Relaxed structures: I-43d Sc4C3(110) on Fm-3m HfO2(110)

1 cell of Sc4C3(110) on 2 of HfO2(110), with [1-11] along [1-1-2]; the film is strained by −1.0% and −1.0% in the plane and +0.8% along its normal. The learned potential PET-MAD placed the film on the substrate, for up to three pairs of terminations. DFT then relaxed up to 6 Å on each side of the interface, with the rest of the substrate held and the rest of the film rigid, and the same atoms of each slab alone.

The interface (27 C, 22 Hf, 44 O and 36 Sc atoms), relaxed in r2SCAN+rVV10:
129
Lattice="3.5624 5.0379 0 -3.5624 5.0379 0 0 0 56" pbc="T T F"
O -1.781 3.824 6.987
O 1.782 3.824 6.987
O -1.781 6.25 6.99
O 1.782 6.25 6.99
Hf 0.001 5.034 7.245
Hf 0.001 10.072 7.245
Hf -1.779 2.517 8.642
Hf -1.779 7.555 8.642
O 0.001 1.262 8.815
O 0.002 3.763 8.813
O 0.001 6.3 8.815
O 0.002 8.801 8.813
O -1.781 3.783 10.594
O 1.782 3.783 10.594
O -1.78 6.3 10.594
O 1.782 6.3 10.594
Hf -0.001 5.038 10.666
Hf 3.562 5.038 10.666
O 0 1.26 12.38
Hf -1.781 2.519 12.38
Hf 1.781 2.519 12.38
O 0 3.779 12.38
O 0 6.297 12.38
O 0 8.816 12.38
Hf 0 0 14.161
O -1.781 3.779 14.161
O 1.781 3.779 14.161
Hf 0 5.038 14.161
O -1.781 6.297 14.161
O 1.781 6.297 14.161
O 0 1.26 15.942
Hf -1.781 2.519 15.942
Hf 1.781 2.519 15.942
O 0 3.779 15.942
O 0 6.297 15.942
O 0 8.816 15.942
Hf 0 0 17.723
O -1.781 3.779 17.723
O 1.781 3.779 17.723
Hf 0 5.038 17.723
O -1.781 6.297 17.723
O 1.781 6.297 17.723
O 0 1.26 19.505
Hf -1.781 2.519 19.505
Hf 1.781 2.519 19.505
O 0 3.779 19.505
O 0 6.297 19.505
O 0 8.816 19.505
O 1.725 3.709 21.222
Hf 0.046 10.006 21.196
O -1.76 3.669 21.374
Hf -0.005 5.121 21.441
O -1.866 6.225 21.35
O 1.917 6.196 21.375
O 0.019 6.696 22.905
Hf 1.857 2.725 23.019
Hf -1.588 2.429 23.115
O -0.272 9.315 23.056
O 0.057 4.056 23.213
O 0.237 1.585 23.651
O -2.024 3.59 24.705
O 1.641 5.965 24.837
O 2.059 3.389 25.001
Hf 3.495 4.99 24.977
Hf -0.038 4.667 25.451
O -1.849 5.646 25.883
Sc 1.453 7.383 26.289
Sc -1.623 7.458 26.728
C -0.191 3.138 26.977
C 0.288 6.013 27.444
C -0.268 9.125 27.712
Sc -1.719 4.814 28.121
Sc 1.178 4.399 28.592
Sc -0.539 1.808 28.741
Sc 0.071 7.369 29.162
C -2.065 6.691 29.402
C -1.231 3.581 29.968
C 1.557 5.453 30.544
Sc -3.413 4.837 30.776
Sc -0.598 5.35 31.204
Sc 1.18 2.856 31.25
Sc 1.89 7.347 31.738
C -0.25 7.988 31.907
C 0.626 1.056 32.523
C -0.248 4.202 33.135
Sc 1.899 4.837 33.296
Sc -2.389 4.309 33.798
Sc -0.611 6.83 33.81
Sc 0.117 2.318 34.312
C 1.531 6.722 34.47
C 2.408 3.575 35.084
C -2.031 5.469 35.698
Sc 0.115 4.835 35.86
Sc 2.951 5.359 36.36
Sc 1.168 7.876 36.375
Sc -1.666 7.355 36.873
C -0.25 2.95 37.034
C 0.626 6.094 37.649
C -0.248 9.239 38.261
Sc -1.664 4.837 38.422
Sc -0.611 1.792 38.936
Sc 1.173 4.309 38.924
Sc 0.117 7.356 39.439
C -2.032 6.722 39.596
C -1.154 3.575 40.21
C 1.531 5.469 40.824
Sc 0.115 9.873 40.986
Sc 1.168 2.839 41.501
Sc -0.611 5.359 41.486
Sc 1.896 7.355 41.999
C -0.25 7.988 42.16
C 0.626 1.056 42.775
C -0.248 4.202 43.387
Sc 1.899 4.837 43.548
Sc -2.358 4.297 44.008
Sc -0.627 6.834 44.094
Sc 0.134 2.304 44.524
C 1.526 6.72 44.734
C 2.29 3.548 45.444
C -1.997 5.591 45.73
Sc 0.116 4.812 46.112
Sc 3.08 5.367 46.529
Sc 1.074 7.859 46.674
Sc -1.792 7.237 47.249
C -0.449 2.846 47.515
C 0.373 6.116 47.889
C -3.247 4.914 48.508
Sc -1.11 4.638 48.737
Sc 2.372 6.318 49.027

The strained slab of I-43d Sc4C3(110) alone (27 C and 36 Sc atoms), relaxed in r2SCAN+rVV10:
63
Lattice="3.5624 5.0379 0 -3.5624 5.0379 0 0 0 35.84" pbc="T T F"
Sc 2.315 5.854 6.536
Sc -1.157 7.53 6.803
C 0.271 2.198 7.075
C 0.304 6.035 7.636
C -0.503 9.3 8.02
Sc -1.849 4.927 8.286
Sc 1.007 4.261 8.865
Sc -0.537 1.724 9.045
Sc 0.077 7.345 9.415
C -2.05 6.561 9.839
C -1.31 3.564 10.096
C 1.491 5.422 10.793
Sc 0.103 9.852 11.046
Sc -0.657 5.317 11.457
Sc 1.169 2.812 11.565
Sc 1.847 7.319 11.97
C -0.282 7.948 12.187
C 0.594 1.016 12.802
C -0.281 4.162 13.414
Sc 1.866 4.797 13.575
Sc -2.422 4.27 14.077
Sc -0.643 6.79 14.089
Sc 0.084 2.278 14.591
C 1.498 6.682 14.749
C 2.376 3.536 15.363
C -2.064 5.43 15.977
Sc 0.083 4.795 16.139
Sc 2.919 5.32 16.639
Sc 1.135 7.837 16.654
Sc -1.699 7.316 17.152
C -0.282 2.91 17.313
C 0.594 6.054 17.928
C -0.281 9.2 18.54
Sc -1.696 4.797 18.701
Sc -0.643 1.752 19.215
Sc 1.141 4.27 19.203
Sc 0.084 7.316 19.718
C -2.064 6.682 19.875
C -1.187 3.536 20.489
C 1.499 5.43 21.103
Sc 0.083 9.833 21.265
Sc 1.135 2.799 21.78
Sc -0.644 5.32 21.765
Sc 1.864 7.316 22.279
C -0.282 7.948 22.439
C 0.594 1.016 23.054
C -0.281 4.162 23.666
Sc 1.866 4.797 23.827
Sc -2.391 4.257 24.287
Sc -0.659 6.795 24.373
Sc 0.101 2.265 24.803
C 1.494 6.681 25.013
C 2.258 3.508 25.723
C -2.029 5.552 26.009
Sc 0.084 4.772 26.391
Sc 3.047 5.327 26.808
Sc 1.042 7.819 26.953
Sc -1.824 7.198 27.528
C -0.481 2.806 27.794
C 0.34 6.076 28.168
C -3.279 4.875 28.787
Sc -1.142 4.598 29.016
Sc 2.339 6.279 29.306

The strained slab of I-43d Sc4C3(110) alone (27 C and 36 Sc atoms), relaxed in r2SCAN+rVV10:
63
Lattice="3.5624 5.0379 0 -3.5624 5.0379 0 0 0 36" pbc="T T F"
Sc -1.683 2.44 6.535
Sc -1.857 5.879 6.732
C 0.223 6.345 7.205
C -2.102 4.024 7.856
C 0.545 2.165 8.152
Sc -0.789 7.974 8.475
Sc 0.199 4.744 8.767
Sc 1.972 7.211 9.186
Sc -2.699 5.377 9.539
C 2.28 4.679 9.816
C -0.397 6.588 10.276
C -1.238 3.363 10.988
Sc 0.938 2.858 11.095
Sc 0.167 8.347 11.576
Sc 1.962 5.831 11.669
Sc -0.878 5.317 12.05
C 0.55 0.906 12.272
C 1.426 4.049 12.888
C 0.552 7.195 13.5
Sc -0.864 2.792 13.661
Sc -3.373 4.785 14.175
Sc -1.589 7.303 14.162
Sc 0.917 5.311 14.677
C -1.232 4.677 14.835
C -0.354 1.531 15.449
C 2.331 3.425 16.063
Sc 0.915 7.828 16.225
Sc 0.189 3.315 16.725
Sc -1.595 5.832 16.74
Sc 2.696 5.311 17.238
C 0.55 5.944 17.398
C -2.136 4.049 18.014
C 0.552 2.157 18.626
Sc -0.864 7.83 18.787
Sc -1.589 2.265 19.288
Sc 0.189 4.785 19.301
Sc -2.646 5.311 19.803
C 2.331 4.677 19.961
C -0.354 6.569 20.575
C -1.231 3.425 21.189
Sc 0.915 2.79 21.351
Sc 1.968 5.832 21.866
Sc 0.189 8.353 21.851
Sc -0.866 5.311 22.364
C 0.55 0.906 22.524
C 1.426 4.049 23.14
C 0.552 7.195 23.752
Sc -0.864 2.792 23.913
Sc -1.597 7.299 24.355
Sc 0.165 9.822 24.422
Sc 0.947 5.258 24.924
C -1.229 4.748 24.976
C -0.409 1.513 25.709
C 2.294 3.416 26.204
Sc 0.866 7.763 26.472
Sc -1.556 5.88 26.805
Sc 0.223 3.327 27.252
Sc 2.78 5.174 27.519
C 0.564 5.904 27.833
C -2.054 4.044 28.136
C 0.242 1.728 28.809
Sc 1.719 7.236 29.29
Sc -1.663 5.641 29.466
